Relaxed structures from a DFT study of these cases:
- solid Cu(C5H2F7N2)2 (C5H2F7N2 has SMILES N=C(C(F)=C([NH-])C(F)(F)F)C(F)(F)F); molecular crystal, 2 formula units per primitive cell
- gaseous Cu(C5H2F7N2)2 (C5H2F7N2 has SMILES N=C(C(F)=C([NH-])C(F)(F)F)C(F)(F)F); 2 formula units per primitive cell

They can include metastable forms, forms that only their symmetry keeps from distorting, and reference structures, such as a clean host or a free molecule. Many lattices were held, and may come from another functional.

The crystal (Cu(C5H2F7N2)2, net moment 2 μB), relaxed in rev-vdW-DF2 with the lattice free:
{"group": "P2_1/c", "cell": {"a": 8.096, "b": 9.703, "c": 12.428, "beta": 130.35}, "sites": [["C", "4e", 0.0689, 0.5558, 0.1832], ["C", "4e", 0.11, 0.5703, 0.3214], ["C", "4e", 0.2694, 0.6639, 0.4206], ["C", "4e", 0.347, 0.6788, 0.5584], ["C", "4e", 0.4537, 0.2292, 0.342], ["Cu", "2a", 0, 0, 0], ["F", "4e", 0.0239, 0.1714, 0.3977], ["F", "4e", 0.067, 0.5511, 0.8954], ["F", "4e", 0.2556, 0.5323, 0.2062], ["F", "4e", 0.2857, 0.2279, 0.8344], ["F", "4e", 0.3613, 0.7465, 0.3808], ["F", "4e", 0.3832, 0.2316, 0.2086], ["F", "4e", 0.494, 0.0951, 0.3851], ["H", "4e", 0.1048, 0.5736, 0.7388], ["H", "4e", 0.3457, 0.6319, 0.7111], ["N", "4e", 0.0035, 0.5052, 0.6586], ["N", "4e", 0.2617, 0.6151, 0.6059]]}

A free molecule (10 C, 1 Cu, 14 F, 4 H and 4 N atoms, net moment 1 μB), relaxed in rev-vdW-DF2:
33
pbc="F F F"
H -0.48 2.557 -0.122
H -0.86 -1.989 -1.445
H -0.545 -2.301 1.091
H 1.884 1.733 0.476
F -2.931 1.243 -3.428
F 2.931 -1.243 3.428
F -1.637 3.706 -3.17
F -3.358 3.476 -1.819
F -1.444 4.215 -1.046
F -3.792 -1.404 -3.18
F -2.105 -1.16 -4.571
F -2.053 -2.732 -3.044
F 0.796 -2.838 4.241
F 2.082 -3.817 2.749
F -0.096 -3.831 2.502
F 4.667 0.521 2.149
F 3.346 1.515 3.601
F 3.593 2.348 1.588
C -2.073 0.879 -2.424
C 2.073 -0.879 2.424
C -1.574 1.897 -1.604
C -1.765 -0.482 -2.302
C 1.031 -1.762 2.117
C 2.308 0.346 1.789
N -0.759 1.689 -0.585
N -0.936 -0.97 -1.398
N 0.118 -1.529 1.192
N 1.578 0.81 0.791
C -2.013 3.329 -1.921
C -2.439 -1.442 -3.286
C 0.962 -3.067 2.914
C 3.489 1.18 2.293
Cu 0 0 0

A free molecule (10 C, 1 Cu, 14 F, 4 H and 4 N atoms, net moment 1 μB), relaxed in rev-vdW-DF2:
33
pbc="F F F"
H 0.568 2.288 -1.105
H -1.886 -1.729 -0.481
H 0.45 -2.559 0.164
H 0.868 2 1.423
F -2.886 1.224 -3.473
F 2.886 -1.224 3.473
F -0.722 2.808 -4.272
F -2.038 3.797 -2.813
F 0.134 3.813 -2.522
F -4.645 -0.532 -2.19
F -3.313 -1.528 -3.629
F -3.572 -2.356 -1.616
F 3.297 -3.494 1.891
F 1.371 -4.214 1.129
F 1.572 -3.673 3.244
F 3.78 1.404 3.198
F 2.07 1.217 4.57
F 2.066 2.757 3.008
C -2.041 0.865 -2.457
C 2.041 -0.865 2.457
C -0.999 1.747 -2.144
C -2.288 -0.353 -1.813
C 1.537 -1.891 1.647
C 1.75 0.496 2.311
N -0.097 1.518 -1.207
N -1.572 -0.81 -0.802
N 0.735 -1.688 0.617
N 0.934 0.98 1.392
C -0.916 3.046 -2.949
C -3.465 -1.189 -2.324
C 1.954 -3.323 1.989
C 2.427 1.465 3.284
Cu 0 0 0
